Relaxed structures from a DFT study of V on Si's site at the C core of the basal 30° Shockley partial in SiC (P63mc)

They can include metastable forms and reference structures, such as a clean host or a free molecule. Learned potentials proposed many of the starting structures, and made any amorphous part.

The defect in the dipole's cell (C448Si447V, charge +1), relaxed in r2SCAN:
896
Lattice="19.1785 -20.1684 -0.681 18.2296 20.1684 0.7312 0 0 12.3107" pbc="T T T"
Si 11.878 0.277 0.035
Si 20.818 -2.199 0.132
C 15.394 -0.33 0.083
C 17.269 -17.957 0.193
Si 20.829 -17.331 0.198
C 20.897 -5.353 0.241
Si 19.106 -4.729 0.228
C 19.052 -2.834 0.156
C 24.431 -2.8 0.185
Si 15.494 -2.22 0.189
Si 26.208 -2.137 0.197
C 15.552 -15.434 0.286
C 20.886 -15.442 0.251
Si 19.111 -14.808 0.261
C 19.141 -12.913 0.291
C 24.502 -12.928 0.316
Si 15.584 -12.288 0.325
Si 20.924 -12.288 0.292
C 15.592 -10.403 0.325
C 20.932 -10.398 0.303
Si 17.369 -9.772 0.302
Si 22.713 -9.762 0.324
C 17.362 -7.879 0.284
C 22.706 -7.861 0.318
Si 15.583 -7.262 0.297
Si 20.918 -7.244 0.284
C 15.562 -5.375 0.269
Si 13.784 -4.758 0.308
Si 24.473 -4.696 0.278
C 13.741 -2.862 0.27
Si 10.25 -2.339 0.33
C 13.805 -12.903 0.364
C 10.257 -10.39 0.426
C 26.288 -10.404 0.386
Si 12.037 -9.776 0.375
C 12.033 -7.892 0.354
Si 10.254 -7.29 0.415
Si 26.284 -7.211 0.393
C 10.249 -5.412 0.418
C 26.28 -5.3 0.359
Si 28.071 -9.767 0.453
C 28.066 -7.856 0.478
Si 8.478 -4.797 0.496
Si 29.894 -4.699 0.544
C 8.483 -2.902 0.534
C 31.673 -5.351 0.598
C 29.939 -2.802 0.604
V 8.672 0.221 0.581
C 3.218 -2.845 0.668
Si 4.991 -2.226 0.653
Si 31.752 -2.192 0.691
C 5.072 -0.329 0.755
C 31.88 -0.297 0.838
Si 3.315 0.314 0.781
Si 35.418 0.321 0.839
Si 30.141 0.344 0.911
C 3.424 2.202 0.877
Si 7.028 2.789 0.945
C 8.857 2.127 1.023
C 30.202 2.242 1.026
Si 33.738 2.845 0.962
C 7.092 4.681 1
Si 5.298 5.34 0.968
Si 7.111 7.862 1.043
Si 28.48 2.971 1.142
Si 10.702 5.3 1.129
Si 32.016 5.374 1.07
C 10.69 7.21 1.127
C 28.49 4.827 1.163
Si 26.71 5.42 1.24
C 26.708 7.298 1.231
Si 12.474 7.855 1.208
Si 28.488 7.903 1.172
C 12.464 9.753 1.217
Si 24.926 10.397 1.227
C 24.928 12.281 1.222
Si 12.472 12.923 1.249
C 24.998 2.252 1.315
C 12.498 4.684 1.26
C 23.182 4.753 1.322
Si 16.08 5.351 1.328
Si 21.405 5.372 1.342
C 16.053 7.246 1.284
C 21.384 7.265 1.309
Si 17.829 7.876 1.305
Si 23.154 7.896 1.284
C 17.818 9.765 1.293
C 23.149 9.777 1.266
Si 14.249 10.39 1.263
Si 19.596 10.398 1.292
C 14.253 12.29 1.283
C 19.603 12.292 1.3
Si 17.826 12.914 1.309
Si 23.157 12.905 1.27
C 17.852 14.805 1.34
C 23.173 14.791 1.301
Si 16.079 15.438 1.34
Si 21.406 15.429 1.338
Si 25.073 0.352 1.437
C 14.341 2.19 1.422
C 19.706 2.216 1.427
Si 12.532 2.792 1.357
Si 17.92 2.838 1.426
Si 23.224 2.865 1.371
C 17.866 4.726 1.358
C 16.131 17.334 1.401
Si 17.919 17.963 1.419
C 23.342 -0.297 1.526
Si 19.808 0.321 1.533
C 18.002 19.859 1.498
C 18.058 -0.322 1.572
Si 14.454 0.3 1.595
C 19.929 -17.959 1.723
Si 18.163 -17.328 1.741
C 16.393 -2.846 1.728
C 21.729 -2.823 1.694
Si 18.152 -2.21 1.683
Si 23.501 -2.181 1.689
C 12.651 -0.351 1.681
C 18.215 -15.439 1.795
Si 16.445 -14.805 1.825
Si 21.788 -14.812 1.8
C 21.818 -12.916 1.83
Si 18.251 -12.289 1.835
C 18.26 -10.401 1.84
Si 20.038 -9.767 1.839
C 14.694 -7.88 1.845
C 20.03 -7.872 1.824
Si 18.248 -7.253 1.816
C 18.225 -5.364 1.779
C 23.581 -5.335 1.819
Si 16.443 -4.74 1.79
Si 21.782 -4.718 1.774
C 27.206 -2.721 1.816
Si 12.83 -2.235 1.801
C 16.471 -12.913 1.855
Si 12.924 -12.276 1.913
Si 23.605 -12.292 1.853
C 12.928 -10.397 1.905
C 23.61 -10.397 1.87
Si 14.703 -9.772 1.866
Si 25.393 -9.759 1.915
C 25.388 -7.848 1.921
Si 12.914 -7.268 1.881
Si 23.597 -7.23 1.861
C 12.894 -5.378 1.864
Si 11.116 -4.763 1.942
Si 27.191 -4.654 1.904
C 11.065 -2.828 1.943
Si 9.364 -9.777 1.974
C 9.362 -7.898 1.96
Si 7.589 -7.28 2.021
Si 28.965 -7.223 2.035
C 7.597 -5.399 2.045
C 28.975 -5.318 2.052
Si 5.835 -4.755 2.106
Si 7.657 -2.272 2.124
Si 29.051 -2.159 2.145
Si 32.58 -4.722 2.161
C 5.872 -2.854 2.165
C 32.632 -2.825 2.229
Si 2.343 -2.21 2.219
C 7.795 -0.374 2.24
Si 34.43 -2.201 2.268
C 2.418 -0.314 2.297
Si 0.662 0.319 2.319
Si 5.995 0.294 2.297
Si 27.635 0.55 2.348
C 34.52 -0.306 2.367
Si 32.761 0.329 2.403
Si 4.333 2.825 2.436
C 29.274 -0.293 2.456
C 6.12 2.176 2.454
C 32.845 2.219 2.497
C 4.393 4.714 2.491
Si 31.091 2.861 2.567
C 9.794 4.655 2.636
C 31.125 4.75 2.615
Si 8.001 5.314 2.567
C 8.008 7.221 2.587
C 27.62 2.369 2.705
Si 9.799 2.751 2.654
Si 29.37 5.418 2.694
C 29.377 7.296 2.703
Si 9.793 7.852 2.656
C 9.787 9.755 2.681
Si 11.57 10.394 2.747
Si 25.852 2.918 2.825
C 25.827 4.791 2.798
Si 13.399 5.333 2.802
Si 24.054 5.397 2.844
C 13.376 7.232 2.762
C 24.043 7.282 2.821
Si 15.156 7.867 2.812
Si 20.494 7.884 2.846
Si 25.818 7.902 2.777
C 15.144 9.759 2.808
C 20.486 9.771 2.83
C 25.815 9.778 2.758
Si 16.926 10.394 2.83
Si 22.261 10.401 2.809
C 11.569 12.3 2.773
C 16.932 12.291 2.843
C 22.267 12.291 2.811
Si 15.152 12.915 2.832
Si 20.494 12.913 2.84
C 11.61 2.139 2.899
C 22.356 2.23 2.93
C 15.192 4.714 2.868
C 20.527 4.736 2.893
Si 18.747 5.361 2.89
C 18.721 7.255 2.85
C 15.178 14.808 2.863
C 20.516 14.801 2.871
Si 18.746 15.435 2.889
C 18.794 17.33 2.947
C 26.054 -0.247 2.99
Si 22.446 0.335 3.045
C 17.038 2.206 2.974
Si 15.243 2.826 2.95
Si 20.578 2.848 2.952
C 15.4 -0.334 3.126
C 20.699 -0.311 3.091
Si 17.151 0.311 3.085
C 19.05 -2.834 3.237
Si 20.816 -2.199 3.212
C 17.269 -17.957 3.27
Si 20.83 -17.331 3.274
C 20.886 -15.441 3.328
Si 19.111 -14.808 3.338
C 15.563 -5.376 3.343
C 20.896 -5.354 3.32
Si 19.105 -4.729 3.306
C 13.741 -2.866 3.326
C 24.448 -2.787 3.261
Si 15.493 -2.223 3.254
Si 26.236 -2.118 3.28
Si 11.793 0.258 3.291
C 15.552 -15.434 3.363
C 13.806 -12.903 3.441
C 19.14 -12.913 3.369
C 24.499 -12.923 3.394
Si 15.585 -12.288 3.401
Si 20.924 -12.288 3.37
C 15.593 -10.403 3.399
C 20.932 -10.398 3.38
Si 17.369 -9.772 3.379
Si 22.713 -9.763 3.402
C 12.033 -7.892 3.432
C 17.362 -7.879 3.36
C 22.705 -7.863 3.396
Si 15.584 -7.262 3.375
Si 20.918 -7.244 3.362
C 26.282 -5.3 3.435
Si 13.785 -4.759 3.381
Si 24.479 -4.69 3.355
C 10.256 -10.389 3.504
C 26.288 -10.403 3.464
Si 12.037 -9.776 3.451
Si 28.071 -9.767 3.53
Si 10.254 -7.29 3.484
Si 26.285 -7.211 3.47
C 10.248 -5.415 3.489
C 28.067 -7.856 3.555
Si 8.477 -4.795 3.585
Si 29.893 -4.7 3.627
C 8.475 -2.917 3.647
Si 10.229 -2.317 3.595
C 31.672 -5.351 3.676
C 3.218 -2.845 3.74
C 29.935 -2.804 3.695
Si 4.992 -2.223 3.725
Si 31.747 -2.187 3.776
C 5.07 -0.327 3.805
Si 3.316 0.314 3.842
C 31.86 -0.293 3.934
Si 8.596 0.277 3.867
Si 35.42 0.321 3.917
Si 30.101 0.352 4.006
C 3.424 2.203 3.953
Si 7.032 2.81 4.033
Si 33.738 2.846 4.039
Si 5.297 5.347 4.047
C 8.811 2.146 4.096
C 30.205 2.24 4.11
C 7.081 4.697 4.08
Si 32.017 5.374 4.147
Si 7.11 7.863 4.121
C 10.217 -0.506 4.154
Si 28.474 2.928 4.229
C 28.486 4.803 4.245
Si 10.706 5.307 4.207
C 10.692 7.215 4.205
Si 28.487 7.906 4.25
C 12.505 4.691 4.333
Si 26.712 5.415 4.318
C 26.709 7.295 4.309
Si 12.475 7.856 4.286
C 12.465 9.754 4.295
C 23.149 9.777 4.343
Si 14.249 10.391 4.34
Si 24.926 10.398 4.304
C 24.929 12.282 4.299
Si 12.472 12.923 4.327
Si 23.157 12.907 4.345
C 24.998 2.261 4.389
Si 12.545 2.801 4.43
Si 23.224 2.866 4.446
C 17.865 4.725 4.436
C 23.182 4.754 4.399
Si 16.078 5.35 4.406
Si 21.405 5.373 4.419
C 16.052 7.245 4.362
C 21.384 7.265 4.387
Si 17.829 7.876 4.383
Si 23.154 7.896 4.361
C 17.818 9.765 4.371
Si 19.596 10.398 4.37
C 14.253 12.291 4.361
C 19.603 12.292 4.378
Si 17.826 12.914 4.387
C 17.852 14.804 4.419
C 23.173 14.793 4.374
Si 16.08 15.438 4.418
Si 21.407 15.429 4.413
Si 25.113 0.369 4.497
C 14.359 2.192 4.494
C 19.704 2.215 4.506
Si 17.918 2.836 4.504
C 16.132 17.333 4.479
Si 17.92 17.963 4.497
C 23.363 -0.289 4.586
Si 19.798 0.32 4.612
C 18.002 19.859 4.577
C 12.847 -0.366 4.742
C 18.041 -0.32 4.652
Si 14.54 0.298 4.658
C 19.932 -17.96 4.801
Si 18.164 -17.329 4.819
C 16.383 -2.843 4.806
C 21.734 -2.82 4.769
Si 18.145 -2.209 4.761
Si 23.506 -2.174 4.761
C 18.215 -15.44 4.872
Si 16.445 -14.805 4.902
Si 21.786 -14.809 4.878
C 16.47 -12.912 4.932
C 21.817 -12.913 4.908
Si 18.251 -12.289 4.913
Si 23.604 -12.292 4.931
C 18.259 -10.401 4.917
C 23.61 -10.396 4.948
Si 14.708 -9.778 4.944
Si 20.038 -9.767 4.916
C 14.706 -7.893 4.923
C 20.029 -7.872 4.902
Si 18.246 -7.253 4.893
Si 23.598 -7.23 4.937
C 12.928 -5.419 4.941
C 18.222 -5.364 4.856
C 23.583 -5.335 4.893
Si 16.438 -4.738 4.868
Si 21.784 -4.716 4.851
C 27.197 -2.731 4.897
Si 12.876 -2.262 4.875
Si 12.924 -12.275 4.99
C 12.929 -10.396 4.983
Si 25.393 -9.758 4.993
C 9.364 -7.891 5.038
C 25.388 -7.848 4.998
Si 12.931 -7.288 4.959
Si 11.156 -4.84 5.014
Si 27.188 -4.658 4.983
C 11.168 -3.008 5.014
Si 9.366 -9.773 5.052
Si 7.588 -7.281 5.1
Si 28.965 -7.225 5.113
C 7.589 -5.405 5.124
C 28.973 -5.322 5.131
Si 5.827 -4.758 5.184
Si 32.582 -4.723 5.238
C 5.843 -2.869 5.244
Si 7.599 -2.252 5.2
Si 29.022 -2.148 5.224
C 32.636 -2.828 5.304
Si 2.35 -2.21 5.296
Si 34.432 -2.201 5.344
C 7.61 -0.356 5.305
C 2.434 -0.314 5.376
C 34.527 -0.306 5.442
Si 0.669 0.318 5.397
Si 5.923 0.307 5.377
C 29.161 -0.263 5.516
Si 32.773 0.331 5.472
C 6.099 2.19 5.531
Si 4.329 2.835 5.514
C 32.848 2.221 5.574
Si 31.096 2.863 5.641
C 4.387 4.721 5.569
Si 8.003 5.315 5.641
Si 9.806 2.749 5.699
C 9.798 4.656 5.708
C 31.127 4.752 5.691
C 8.008 7.223 5.665
Si 9.793 7.853 5.734
C 27.591 2.373 5.778
Si 29.371 5.42 5.763
C 13.375 7.23 5.841
C 29.377 7.297 5.777
C 9.787 9.756 5.759
C 25.816 9.78 5.835
Si 11.57 10.394 5.825
C 10.245 -0.514 5.9
Si 25.837 2.928 5.899
C 15.191 4.713 5.949
C 25.822 4.798 5.877
Si 13.398 5.33 5.883
Si 24.051 5.4 5.922
C 18.722 7.255 5.928
C 24.042 7.285 5.898
Si 15.155 7.867 5.89
Si 20.494 7.884 5.924
Si 25.818 7.903 5.853
C 15.144 9.759 5.885
C 20.486 9.771 5.907
Si 16.926 10.394 5.907
Si 22.262 10.402 5.887
C 11.569 12.3 5.851
C 16.932 12.291 5.921
C 22.268 12.292 5.888
Si 15.152 12.915 5.909
Si 20.494 12.914 5.917
C 15.179 14.807 5.941
C 20.517 14.802 5.949
C 25.947 -0.285 6.046
C 11.64 2.155 5.956
C 22.36 2.23 6.007
Si 15.24 2.825 6.03
Si 20.58 2.847 6.029
C 20.529 4.736 5.97
Si 18.748 5.361 5.967
Si 18.748 15.436 5.967
C 18.797 17.331 6.025
Si 22.458 0.335 6.113
Si 27.589 0.554 6.141
C 17.036 2.206 6.056
C 15.397 -0.33 6.236
C 20.707 -0.311 6.164
Si 11.873 0.267 6.195
Si 17.149 0.312 6.183
C 17.269 -17.957 6.349
C 19.051 -2.834 6.311
C 24.431 -2.8 6.34
Si 15.495 -2.22 6.344
Si 20.818 -2.199 6.287
Si 20.831 -17.331 6.353
C 15.552 -15.434 6.441
C 20.886 -15.442 6.406
Si 19.111 -14.808 6.416
C 19.141 -12.913 6.447
Si 20.924 -12.288 6.448
C 17.362 -7.879 6.439
Si 20.919 -7.244 6.439
C 15.563 -5.376 6.424
C 20.897 -5.353 6.397
Si 19.106 -4.729 6.383
Si 24.473 -4.696 6.434
C 13.744 -2.864 6.424
Si 26.208 -2.137 6.352
C 13.805 -12.903 6.519
C 24.501 -12.927 6.471
Si 15.584 -12.289 6.48
C 15.593 -10.404 6.48
C 20.932 -10.398 6.459
C 26.288 -10.404 6.542
Si 12.037 -9.776 6.53
Si 17.369 -9.772 6.457
Si 22.713 -9.762 6.48
C 12.033 -7.893 6.51
C 22.706 -7.861 6.473
Si 15.584 -7.262 6.452
Si 26.284 -7.211 6.548
C 26.28 -5.3 6.515
Si 13.785 -4.759 6.462
Si 10.251 -2.321 6.486
C 10.257 -10.39 6.581
Si 28.071 -9.767 6.608
C 28.066 -7.856 6.634
Si 10.254 -7.289 6.57
C 10.249 -5.415 6.572
Si 8.48 -4.788 6.649
Si 29.894 -4.699 6.7
C 8.487 -2.906 6.689
Si 8.671 0.252 6.748
C 31.673 -5.351 6.753
C 3.219 -2.845 6.823
C 29.939 -2.802 6.76
Si 4.994 -2.223 6.807
Si 31.752 -2.192 6.846
C 5.071 -0.328 6.91
Si 3.32 0.314 6.937
C 31.88 -0.297 6.993
Si 35.419 0.321 6.995
C 3.424 2.203 7.033
Si 30.141 0.344 7.066
Si 7.049 2.792 7.097
Si 33.738 2.845 7.118
Si 5.301 5.341 7.122
C 8.849 2.115 7.15
C 30.202 2.242 7.181
C 7.09 4.685 7.155
Si 32.017 5.374 7.225
Si 7.111 7.863 7.198
Si 28.48 2.971 7.297
C 28.49 4.827 7.318
Si 10.701 5.301 7.283
C 10.69 7.212 7.283
Si 28.488 7.903 7.327
C 12.499 4.685 7.415
Si 26.71 5.42 7.396
C 16.053 7.246 7.44
C 26.708 7.298 7.387
Si 12.474 7.855 7.364
Si 23.154 7.896 7.439
C 12.465 9.754 7.373
C 17.818 9.765 7.448
C 23.149 9.777 7.421
Si 14.249 10.391 7.418
Si 19.596 10.398 7.448
Si 24.926 10.397 7.382
C 14.253 12.291 7.438
C 24.928 12.28 7.377
Si 12.472 12.923 7.405
Si 23.157 12.906 7.424
C 24.998 2.252 7.47
Si 12.531 2.79 7.507
Si 23.224 2.865 7.527
C 17.866 4.726 7.514
C 23.182 4.753 7.477
Si 16.08 5.351 7.484
Si 21.405 5.372 7.498
C 21.384 7.265 7.465
Si 17.829 7.876 7.46
C 19.603 12.292 7.455
Si 17.826 12.915 7.464
C 17.852 14.805 7.496
C 23.173 14.792 7.456
Si 16.079 15.438 7.495
Si 21.407 15.429 7.493
Si 25.073 0.352 7.592
C 14.343 2.19 7.576
C 19.707 2.216 7.583
Si 17.921 2.838 7.581
C 16.131 17.334 7.557
Si 17.919 17.963 7.575
C 18.059 -0.322 7.728
C 23.342 -0.297 7.681
Si 14.462 0.299 7.748
Si 19.808 0.321 7.689
C 18.002 19.859 7.655
C 21.729 -2.822 7.849
Si 18.152 -2.21 7.839
Si 23.501 -2.181 7.844
C 12.673 -0.354 7.835
C 19.93 -17.959 7.878
Si 18.164 -17.328 7.896
C 18.215 -15.439 7.95
C 18.226 -5.365 7.934
Si 16.443 -4.74 7.945
Si 21.782 -4.718 7.93
C 16.394 -2.846 7.883
Si 16.445 -14.805 7.98
Si 21.79 -14.813 7.954
C 16.471 -12.913 8.01
C 21.819 -12.916 7.985
Si 18.251 -12.289 7.99
Si 23.605 -12.292 8.007
C 18.26 -10.402 7.995
C 23.61 -10.397 8.025
Si 14.703 -9.773 8.021
Si 20.038 -9.767 7.994
C 14.695 -7.881 8.001
C 20.031 -7.872 7.98
Si 12.915 -7.27 8.036
Si 18.248 -7.253 7.971
Si 23.597 -7.23 8.017
C 12.897 -5.381 8.018
C 23.581 -5.335 7.975
C 27.206 -2.721 7.972
Si 12.835 -2.238 7.953
Si 12.924 -12.276 8.069
C 12.928 -10.398 8.061
Si 9.364 -9.777 8.129
Si 25.393 -9.759 8.071
C 9.362 -7.899 8.115
C 25.387 -7.849 8.077
Si 11.118 -4.766 8.091
Si 27.191 -4.654 8.06
C 11.073 -2.839 8.094
Si 7.589 -7.281 8.175
Si 28.965 -7.223 8.191
C 7.597 -5.402 8.198
C 28.975 -5.318 8.207
Si 5.837 -4.754 8.259
Si 32.58 -4.722 8.316
C 5.876 -2.856 8.32
Si 7.662 -2.263 8.267
Si 29.051 -2.159 8.3
C 7.824 -0.368 8.348
C 32.632 -2.825 8.384
Si 2.344 -2.21 8.373
Si 34.43 -2.201 8.423
Si 6.022 0.29 8.434
C 2.422 -0.314 8.454
C 34.52 -0.306 8.523
Si 0.664 0.319 8.475
Si 27.635 0.55 8.503
C 29.274 -0.293 8.611
Si 32.761 0.329 8.559
C 6.126 2.175 8.604
Si 4.34 2.823 8.587
C 4.394 4.713 8.645
C 32.845 2.219 8.652
Si 31.091 2.861 8.722
Si 8.001 5.312 8.717
C 8.008 7.22 8.743
Si 9.789 2.732 8.774
C 9.792 4.644 8.785
C 31.125 4.75 8.77
Si 29.37 5.418 8.85
Si 9.792 7.851 8.812
C 9.787 9.754 8.837
C 27.62 2.369 8.861
C 13.375 7.231 8.918
C 29.377 7.296 8.858
Si 25.818 7.902 8.932
C 25.815 9.778 8.913
Si 11.569 10.393 8.903
C 11.569 12.3 8.929
C 11.611 2.135 9.049
Si 25.852 2.918 8.98
C 15.192 4.714 9.023
C 20.527 4.736 9.049
C 25.827 4.791 8.953
Si 13.399 5.332 8.956
Si 18.747 5.361 9.045
Si 24.054 5.396 9
C 18.721 7.255 9.006
C 24.043 7.282 8.976
Si 15.156 7.867 8.967
Si 20.494 7.884 9.001
C 15.144 9.759 8.963
C 20.486 9.77 8.985
Si 16.926 10.394 8.985
Si 22.262 10.401 8.964
C 16.931 12.291 8.998
C 22.267 12.29 8.966
Si 15.152 12.915 8.987
Si 20.494 12.913 8.995
C 15.178 14.807 9.019
C 20.516 14.801 9.026
Si 18.747 15.435 9.044
C 26.054 -0.247 9.145
C 17.039 2.206 9.13
C 22.356 2.23 9.085
Si 15.244 2.826 9.104
Si 20.578 2.848 9.107
C 18.794 17.33 9.103
C 20.699 -0.311 9.247
Si 17.153 0.311 9.242
Si 22.446 0.335 9.201
C 15.405 -0.334 9.283
C 17.269 -17.957 9.426
Si 20.832 -17.332 9.429
C 19.05 -2.834 9.392
C 24.448 -2.787 9.416
Si 15.496 -2.223 9.409
Si 20.816 -2.199 9.367
Si 26.236 -2.118 9.436
Si 11.813 0.255 9.422
C 15.552 -15.434 9.518
C 20.888 -15.443 9.484
Si 19.111 -14.808 9.494
C 19.141 -12.914 9.524
C 24.5 -12.925 9.549
Si 20.924 -12.289 9.525
C 20.932 -10.398 9.536
Si 17.369 -9.772 9.534
C 17.362 -7.879 9.515
Si 15.584 -7.263 9.53
Si 20.918 -7.244 9.517
C 15.564 -5.376 9.499
C 20.896 -5.354 9.476
Si 13.786 -4.761 9.535
Si 19.105 -4.729 9.462
Si 24.479 -4.69 9.511
C 13.744 -2.867 9.482
C 13.806 -12.903 9.597
Si 15.585 -12.289 9.556
C 15.593 -10.404 9.555
C 26.288 -10.405 9.619
Si 12.037 -9.777 9.606
Si 22.713 -9.763 9.558
C 12.034 -7.893 9.587
C 22.705 -7.863 9.551
Si 10.254 -7.292 9.638
Si 26.285 -7.211 9.625
C 10.25 -5.417 9.643
C 26.282 -5.3 9.59
C 10.256 -10.389 9.66
Si 28.071 -9.767 9.685
C 28.067 -7.856 9.711
Si 8.477 -4.801 9.734
Si 10.24 -2.333 9.729
C 31.672 -5.351 9.831
Si 29.893 -4.7 9.782
C 8.48 -2.921 9.794
C 29.935 -2.804 9.85
C 3.22 -2.844 9.895
Si 4.995 -2.226 9.874
Si 31.747 -2.187 9.931
C 5.09 -0.327 9.955
Si 3.324 0.314 9.996
Si 8.618 0.266 9.966
C 31.86 -0.293 10.089
Si 35.42 0.321 10.073
C 3.428 2.202 10.107
Si 30.101 0.352 10.161
C 8.817 2.131 10.244
Si 7.035 2.805 10.178
Si 33.738 2.846 10.195
C 7.083 4.692 10.234
Si 5.298 5.344 10.2
C 10.239 -0.518 10.268
C 30.205 2.24 10.265
Si 32.018 5.374 10.302
Si 7.11 7.861 10.276
Si 28.474 2.927 10.384
C 28.486 4.803 10.4
Si 10.702 5.296 10.355
C 10.69 7.208 10.36
Si 12.474 7.853 10.441
Si 28.487 7.905 10.405
C 24.998 2.262 10.545
C 12.504 4.688 10.487
Si 26.712 5.415 10.474
C 16.052 7.245 10.518
C 21.384 7.265 10.542
C 26.709 7.295 10.464
Si 17.829 7.876 10.538
Si 23.154 7.896 10.517
C 12.464 9.752 10.451
C 17.818 9.765 10.526
C 23.149 9.777 10.498
Si 14.249 10.39 10.496
Si 19.596 10.398 10.526
Si 24.926 10.398 10.459
C 14.253 12.29 10.516
C 19.603 12.292 10.533
C 24.929 12.282 10.454
Si 12.472 12.923 10.482
Si 17.826 12.914 10.542
Si 23.157 12.905 10.5
C 23.173 14.791 10.528
C 14.359 2.191 10.648
Si 12.546 2.8 10.576
Si 23.224 2.866 10.602
C 17.865 4.725 10.592
C 23.182 4.754 10.554
Si 16.078 5.349 10.561
Si 21.405 5.373 10.575
C 17.852 14.804 10.574
Si 16.08 15.438 10.573
Si 21.407 15.429 10.568
C 16.132 17.333 10.634
C 23.363 -0.289 10.741
Si 25.113 0.37 10.652
C 19.704 2.215 10.662
Si 17.917 2.836 10.66
Si 17.92 17.963 10.652
C 18.003 19.859 10.732
C 18.041 -0.32 10.809
Si 14.543 0.3 10.813
Si 19.799 0.32 10.768
C 21.734 -2.82 10.924
Si 18.145 -2.209 10.917
Si 23.506 -2.174 10.916
C 12.847 -0.365 10.894
C 19.933 -17.96 10.955
Si 18.164 -17.329 10.974
C 18.215 -15.44 11.028
Si 21.786 -14.809 11.033
Si 18.246 -7.253 11.049
C 18.222 -5.364 11.012
C 23.583 -5.335 11.049
Si 16.438 -4.738 11.024
Si 21.784 -4.716 11.006
C 16.383 -2.842 10.963
Si 12.88 -2.262 11.029
Si 16.445 -14.805 11.058
C 16.47 -12.912 11.088
C 21.817 -12.914 11.063
Si 12.924 -12.275 11.146
Si 18.251 -12.289 11.068
Si 23.605 -12.293 11.086
C 12.929 -10.396 11.138
C 18.259 -10.401 11.073
C 23.61 -10.397 11.104
Si 14.708 -9.778 11.099
Si 20.038 -9.768 11.072
Si 25.393 -9.759 11.148
C 14.706 -7.893 11.078
C 20.029 -7.872 11.058
Si 12.932 -7.289 11.114
Si 23.598 -7.23 11.093
C 12.928 -5.418 11.096
Si 27.188 -4.658 11.138
C 27.197 -2.732 11.053
Si 9.366 -9.773 11.207
C 9.365 -7.89 11.194
C 25.388 -7.848 11.154
Si 11.157 -4.845 11.169
C 11.169 -3.009 11.165
Si 7.588 -7.283 11.255
Si 28.965 -7.225 11.268
C 7.59 -5.404 11.279
C 28.973 -5.322 11.286
Si 5.824 -4.766 11.338
Si 7.597 -2.292 11.34
Si 32.582 -4.724 11.393
C 5.839 -2.873 11.399
Si 29.022 -2.148 11.379
C 7.615 -0.386 11.419
C 32.636 -2.828 11.46
Si 2.351 -2.21 11.45
Si 34.432 -2.201 11.5
C 2.437 -0.314 11.529
Si 5.913 0.313 11.537
C 34.527 -0.306 11.597
Si 0.67 0.318 11.551
Si 32.772 0.331 11.627
C 29.161 -0.263 11.672
C 6.101 2.187 11.683
C 32.848 2.221 11.729
Si 4.324 2.835 11.667
C 4.388 4.72 11.723
Si 9.813 2.732 11.841
Si 31.095 2.863 11.796
C 31.127 4.752 11.847
Si 8.002 5.31 11.794
C 8.008 7.218 11.821
C 10.251 -0.529 11.942
C 27.591 2.373 11.934
C 9.794 4.643 11.865
Si 29.371 5.42 11.919
C 29.377 7.297 11.933
Si 9.793 7.85 11.889
C 9.787 9.754 11.914
C 25.822 4.798 12.032
Si 13.396 5.328 12.037
C 13.374 7.228 11.996
Si 15.155 7.866 12.045
Si 25.818 7.903 12.009
C 15.143 9.758 12.041
C 25.816 9.78 11.99
Si 11.569 10.393 11.98
Si 22.262 10.401 12.042
C 11.569 12.299 12.006
C 22.268 12.292 12.044
C 11.644 2.156 12.111
Si 25.837 2.928 12.055
C 15.19 4.713 12.104
C 20.529 4.736 12.126
Si 18.748 5.361 12.122
Si 24.051 5.4 12.077
C 18.722 7.255 12.083
C 24.042 7.285 12.054
Si 20.494 7.884 12.079
C 20.486 9.771 12.063
Si 16.925 10.394 12.062
C 16.931 12.29 12.076
Si 15.152 12.915 12.065
Si 20.494 12.914 12.072
C 15.179 14.806 12.096
C 20.518 14.803 12.104
Si 18.748 15.435 12.122
C 25.947 -0.285 12.201
C 17.035 2.206 12.212
C 22.36 2.23 12.162
Si 15.239 2.825 12.185
Si 20.58 2.847 12.184
C 18.798 17.331 12.18
C 20.707 -0.311 12.32
Si 17.148 0.312 12.34
Si 22.458 0.335 12.268
Si 27.589 0.554 12.297
